Relaxed point defects in Ta4GaC2 (Cmcm)

Each is one defect in a periodic cell, named by the atoms that it adds and removes. Nearby atoms may have rearranged, and its site needn't be the most stable one. Unless it was free, the lattice is the bulk crystal's, which may come from another functional.

O in place of one C atom (C19Ga10OTa40), relaxed in r2SCAN:
70
Lattice="-8.1873 -5.2736 0 16.3746 0 0 0 0 11.1043" pbc="T T T"
Ta -4.929 -5.257 0.017
Ta 4.929 -5.257 0.017
Ta 8.187 -5.266 0.011
O 8.187 -1.486 0.696
C -1.633 -1.44 0.681
C 1.633 -1.44 0.681
C 4.91 -1.427 0.674
C 11.465 -1.427 0.674
Ta -3.277 -2.778 1.216
Ta 0 -2.797 1.208
Ta 3.277 -2.778 1.216
Ta 6.511 -2.832 1.226
Ta 9.864 -2.832 1.226
Ga -4.895 -4.182 2.786
Ga -1.629 -4.184 2.766
Ga 1.629 -4.184 2.766
Ga 4.895 -4.182 2.786
Ga 8.187 -4.163 2.775
Ta 1.636 -0.872 2.776
Ta 4.922 -0.888 2.773
Ta 8.187 -0.921 2.786
Ta 11.453 -0.888 2.773
Ta 14.739 -0.872 2.776
Ta -3.267 -2.795 4.341
Ta 0 -2.795 4.338
Ta 3.267 -2.795 4.341
Ta 6.541 -2.804 4.346
Ta 9.834 -2.804 4.346
C 8.187 -1.454 4.862
C -1.635 -1.446 4.869
C 1.635 -1.446 4.869
C 4.908 -1.45 4.868
C 11.467 -1.45 4.868
Ta 3.272 -0.004 5.55
Ta 6.554 -0.005 5.545
Ta 9.82 -0.005 5.545
Ta 13.103 -0.004 5.55
Ta 0 -0.001 5.558
C -3.272 -3.832 6.228
C 0 -3.836 6.237
C 3.272 -3.832 6.228
C 6.552 -3.828 6.241
C 9.823 -3.828 6.241
Ta -1.633 -2.489 6.761
Ta 1.633 -2.489 6.761
Ta 4.909 -2.481 6.761
Ta 8.187 -2.48 6.769
Ta 11.466 -2.481 6.761
Ta -6.552 -4.383 8.338
Ta -3.277 -4.391 8.319
Ta 0 -4.405 8.344
Ta 3.277 -4.391 8.319
Ta 6.552 -4.383 8.338
Ga 0 -1.095 8.315
Ga 3.27 -1.1 8.318
Ga 6.543 -1.102 8.334
Ga 9.831 -1.102 8.334
Ga 13.105 -1.1 8.318
Ta -1.624 -2.468 9.892
Ta 1.624 -2.468 9.892
Ta 4.901 -2.475 9.901
Ta 8.187 -2.494 9.891
Ta 11.473 -2.475 9.901
C 0 -3.856 10.439
C -3.281 -3.818 10.417
C 3.281 -3.818 10.417
C 6.545 -3.826 10.422
C 9.829 -3.826 10.422
Ta -1.741 -5.208 11.067
Ta 1.741 -5.208 11.067
